Relaxed structures: Pbca ZnSb(010) on I4/mmm Ba2ZnN2(001)

2 cells of ZnSb(010) on 6 of Ba2ZnN2(001), with [001] along [010]; the film is strained by +2.4% and +0.4% in the plane and −0.8% along its normal. The learned potential PET-MAD placed the film on the substrate, for up to three pairs of terminations. DFT then relaxed up to 6 Å on each side of the interface, with the rest of the substrate held and the rest of the film rigid, and the same atoms of each slab alone.

The interface (48 Ba, 48 N, 48 Sb and 72 Zn atoms), relaxed in r2SCAN+rVV10:
216
Lattice="8.2916 0 0 0 12.4373 0 0 0 60.48" pbc="T T F"
Ba 0.011 4.144 6.544
Ba 4.156 4.144 6.544
Ba 0.011 8.29 6.544
Ba 4.156 8.29 6.544
Ba 0.011 12.436 6.544
Ba 4.156 12.436 6.544
N 2.083 2.071 6.931
N 6.229 2.071 6.931
N 2.083 6.216 6.931
N 6.229 6.216 6.931
N 2.083 10.362 6.931
N 6.229 10.362 6.931
Zn 2.076 2.073 8.737
Zn 6.222 2.073 8.737
Zn 2.076 6.219 8.737
Zn 6.222 6.219 8.737
Zn 2.076 10.364 8.737
Zn 6.222 10.364 8.737
N 2.069 2.079 10.554
N 6.215 2.079 10.554
N 2.069 6.224 10.554
N 6.215 6.224 10.554
N 2.069 10.37 10.554
N 6.215 10.37 10.554
Ba 4.143 -0.001 10.695
Ba 8.289 -0.001 10.695
Ba 4.143 4.145 10.695
Ba 8.289 4.145 10.695
Ba 4.143 8.291 10.695
Ba 8.289 8.291 10.695
Ba 2.073 2.073 13.129
Ba 6.219 2.073 13.129
Ba 2.073 6.219 13.129
Ba 6.219 6.219 13.129
Ba 2.073 10.364 13.129
Ba 6.219 10.364 13.129
N 0 0 13.311
N 4.146 0 13.311
N 0 4.146 13.311
N 4.146 4.146 13.311
N 0 8.291 13.311
N 4.146 8.291 13.311
Zn 0 0 15.135
Zn 4.146 0 15.135
Zn 0 4.146 15.135
Zn 4.146 4.146 15.135
Zn 0 8.291 15.135
Zn 4.146 8.291 15.135
N 0 0 16.959
N 4.146 0 16.959
N 0 4.146 16.959
N 4.146 4.146 16.959
N 0 8.291 16.959
N 4.146 8.291 16.959
Ba 2.073 2.073 17.141
Ba 6.219 2.073 17.141
Ba 2.073 6.219 17.141
Ba 6.219 6.219 17.141
Ba 2.073 10.364 17.141
Ba 6.219 10.364 17.141
Ba 0 0 19.586
Ba 4.146 0 19.586
Ba 0 4.146 19.586
Ba 4.146 4.146 19.586
Ba 0 8.292 19.586
Ba 4.146 8.292 19.586
N 2.073 2.073 19.768
N 6.219 2.073 19.768
N 2.073 6.219 19.768
N 6.219 6.219 19.768
N 2.073 10.364 19.768
N 6.219 10.364 19.768
Zn 2.073 2.073 21.592
Zn 6.219 2.073 21.592
Zn 2.073 6.219 21.592
Zn 6.219 6.219 21.592
Zn 2.073 10.364 21.592
Zn 6.219 10.364 21.592
N 2.073 2.073 23.416
N 6.219 2.073 23.416
N 2.073 6.219 23.416
N 6.219 6.219 23.416
N 2.073 10.364 23.416
N 6.219 10.364 23.416
Ba 0 0 23.598
Ba 4.146 0 23.598
Ba 0 4.146 23.598
Ba 4.146 4.146 23.598
Ba 0 8.291 23.598
Ba 4.146 8.291 23.598
Ba 2.071 10.342 26.047
N 4.125 0.167 26.104
Ba 2.04 2.052 26.141
Ba 6.191 2.074 26.052
N 4.208 4.232 26.113
Ba 2.086 6.198 26.088
Ba 6.244 6.184 26.105
N 4.038 8.448 26.123
Ba 6.242 10.355 26.114
N 0.042 4.214 26.171
N 8.221 8.401 26.15
N 8.234 0.052 26.607
Zn 4.014 4.044 27.897
Zn 0.191 8.137 27.929
Zn 4.398 8.218 27.88
Zn 4.081 12.28 27.885
Zn 8.174 4.03 27.981
Zn 8.142 12.402 28.406
N 5.028 7.791 29.508
N 3.623 3.671 29.601
N 0.815 7.706 29.569
N 4.034 11.723 29.576
N 7.809 3.669 29.712
Ba 5.721 2.056 30.026
Ba 1.882 10.217 29.973
Ba 2.97 6.29 30.247
N 8.088 12.073 30.242
Ba 7.073 6.251 30.416
Ba 1.645 2.376 30.539
Ba 5.742 10.162 30.49
Zn 8.051 12.173 32.067
Sb 4.924 7.702 33.209
Sb 2.492 10.932 33.226
Sb 4.749 1.506 33.29
Sb 2.504 4.63 33.332
Zn 6.756 3.179 33.826
Zn 0.715 6.434 34.074
Zn 6.771 9.376 34.142
Sb 6.709 12.148 34.351
Sb 6.541 5.838 34.608
Zn 2.571 0.677 34.723
Sb 0.879 2.751 34.664
Sb 0.973 9.079 34.718
Zn 4.509 10.222 34.758
Zn 4.489 3.815 34.87
Zn 3.04 7.045 34.905
Zn 7.016 0.8 36.917
Zn 0.682 3.964 37.029
Zn 6.933 7.064 37.008
Zn 0.725 10.218 37.116
Sb 5.039 2.808 37.228
Sb 2.655 5.944 37.249
Sb 5.008 9.087 37.156
Sb 2.66 12.181 37.207
Sb 0.855 1.504 38.449
Sb 0.855 7.722 38.449
Sb 6.785 4.623 38.463
Sb 6.785 10.841 38.463
Zn 4.843 0.385 38.616
Zn 2.817 3.492 38.598
Zn 4.843 6.604 38.616
Zn 2.817 9.711 38.598
Zn 0.701 0.383 40.85
Zn 0.701 6.602 40.85
Zn 6.966 3.489 40.867
Zn 6.966 9.707 40.867
Sb 5.004 1.502 41.02
Sb 2.641 4.622 41.005
Sb 5.004 7.72 41.02
Sb 2.641 10.841 41.005
Sb 0.886 2.827 42.277
Sb 6.814 5.95 42.268
Sb 0.886 9.045 42.277
Sb 6.814 12.169 42.268
Zn 2.823 0.843 42.429
Zn 4.856 3.961 42.419
Zn 2.823 7.061 42.429
Zn 4.856 10.179 42.419
Zn 6.968 0.844 44.673
Zn 0.706 3.964 44.681
Zn 6.968 7.063 44.673
Zn 0.706 10.182 44.681
Sb 5.032 2.827 44.827
Sb 2.664 5.952 44.833
Sb 5.032 9.046 44.827
Sb 2.664 12.17 44.833
Sb 0.855 1.504 46.083
Sb 6.785 4.623 46.096
Sb 0.855 7.722 46.083
Sb 6.785 10.841 46.096
Zn 4.843 0.385 46.249
Zn 2.817 3.492 46.231
Zn 4.843 6.604 46.249
Zn 2.817 9.711 46.231
Zn 0.701 0.383 48.483
Zn 6.966 3.489 48.5
Zn 0.701 6.602 48.483
Zn 6.966 9.707 48.5
Sb 2.641 4.622 48.638
Sb 2.641 10.841 48.638
Sb 5.004 1.502 48.653
Sb 5.004 7.72 48.653
Sb 0.86 2.823 49.881
Sb 6.809 5.932 49.881
Sb 0.86 9.042 49.881
Sb 6.809 12.151 49.881
Zn 2.794 0.833 50.072
Zn 4.858 3.949 50.057
Zn 2.794 7.052 50.072
Zn 4.858 10.168 50.057
Zn 7.277 0.734 52.295
Zn 0.373 3.847 52.289
Zn 7.277 6.952 52.295
Zn 0.373 10.066 52.289
Sb 5.203 2.783 52.442
Sb 5.203 9.002 52.442
Sb 2.45 5.891 52.451
Sb 2.45 12.109 52.451
Zn 2.704 3.18 53.036
Zn 2.704 9.399 53.036
Zn 4.944 0.077 53.054
Zn 4.944 6.295 53.054
Sb 0.885 1.486 53.987
Sb 6.763 4.591 53.986
Sb 0.885 7.705 53.987
Sb 6.763 10.81 53.986

The strained slab of Pbca ZnSb(010) alone (48 Sb and 48 Zn atoms), relaxed in r2SCAN+rVV10:
96
Lattice="8.2916 0 0 0 12.4373 0 0 0 34.56" pbc="T T F"
Sb 5.093 1.499 6.828
Sb 2.63 4.607 6.832
Sb 5.094 7.718 6.828
Sb 2.63 10.826 6.831
Zn 0.838 0.124 7.759
Zn 6.888 3.227 7.76
Zn 0.838 6.342 7.759
Zn 6.888 9.446 7.761
Sb 1.08 2.806 8.381
Sb 6.644 5.912 8.371
Sb 1.081 9.024 8.381
Sb 6.644 12.131 8.371
Zn 3.197 0.719 8.507
Zn 4.53 3.828 8.508
Zn 3.197 6.938 8.507
Zn 4.53 10.046 8.508
Zn 6.971 0.846 10.761
Zn 0.754 3.964 10.774
Zn 6.971 7.064 10.761
Zn 0.754 10.183 10.774
Sb 5.042 2.853 10.943
Sb 2.7 5.965 10.943
Sb 5.041 9.071 10.943
Sb 2.7 12.184 10.942
Sb 0.895 1.512 12.18
Sb 6.825 4.631 12.194
Sb 0.895 7.731 12.18
Sb 6.825 10.85 12.194
Zn 4.883 0.394 12.347
Zn 2.857 3.501 12.329
Zn 4.883 6.613 12.347
Zn 2.857 9.72 12.329
Zn 0.741 0.392 14.581
Zn 7.006 3.498 14.598
Zn 0.741 6.611 14.581
Zn 7.006 9.716 14.598
Sb 2.681 4.631 14.736
Sb 2.681 10.85 14.736
Sb 5.044 1.51 14.751
Sb 5.044 7.729 14.751
Sb 0.926 2.835 16.008
Sb 6.854 5.959 15.999
Sb 0.926 9.054 16.008
Sb 6.854 12.177 15.999
Zn 2.863 0.851 16.16
Zn 4.896 3.969 16.15
Zn 2.863 7.07 16.16
Zn 4.896 10.188 16.15
Zn 7.008 0.853 18.404
Zn 0.746 3.972 18.412
Zn 7.008 7.072 18.404
Zn 0.746 10.191 18.412
Sb 5.072 2.836 18.558
Sb 2.704 5.96 18.564
Sb 5.072 9.054 18.558
Sb 2.704 12.179 18.564
Sb 0.895 1.512 19.813
Sb 6.825 4.631 19.827
Sb 0.895 7.731 19.813
Sb 6.825 10.85 19.827
Zn 4.883 0.394 19.98
Zn 2.857 3.501 19.962
Zn 4.883 6.613 19.98
Zn 2.857 9.72 19.962
Zn 0.741 0.392 22.214
Zn 7.006 3.498 22.231
Zn 0.741 6.611 22.214
Zn 7.006 9.716 22.231
Sb 5.044 1.51 22.384
Sb 2.681 4.631 22.369
Sb 5.044 7.729 22.384
Sb 2.681 10.85 22.369
Sb 0.9 2.832 23.611
Sb 6.849 5.941 23.611
Sb 0.9 9.05 23.611
Sb 6.849 12.159 23.611
Zn 2.834 0.842 23.802
Zn 4.898 3.958 23.788
Zn 2.834 7.061 23.802
Zn 4.898 10.177 23.788
Zn 7.317 0.742 26.026
Zn 0.413 3.856 26.02
Zn 7.317 6.961 26.026
Zn 0.413 10.075 26.02
Sb 5.243 2.792 26.173
Sb 2.49 5.899 26.181
Sb 5.243 9.011 26.173
Sb 2.49 12.118 26.181
Zn 4.984 0.085 26.785
Zn 2.744 3.189 26.767
Zn 4.984 6.304 26.785
Zn 2.744 9.407 26.767
Sb 0.925 1.495 27.717
Sb 6.803 4.6 27.717
Sb 0.925 7.713 27.717
Sb 6.803 10.819 27.717
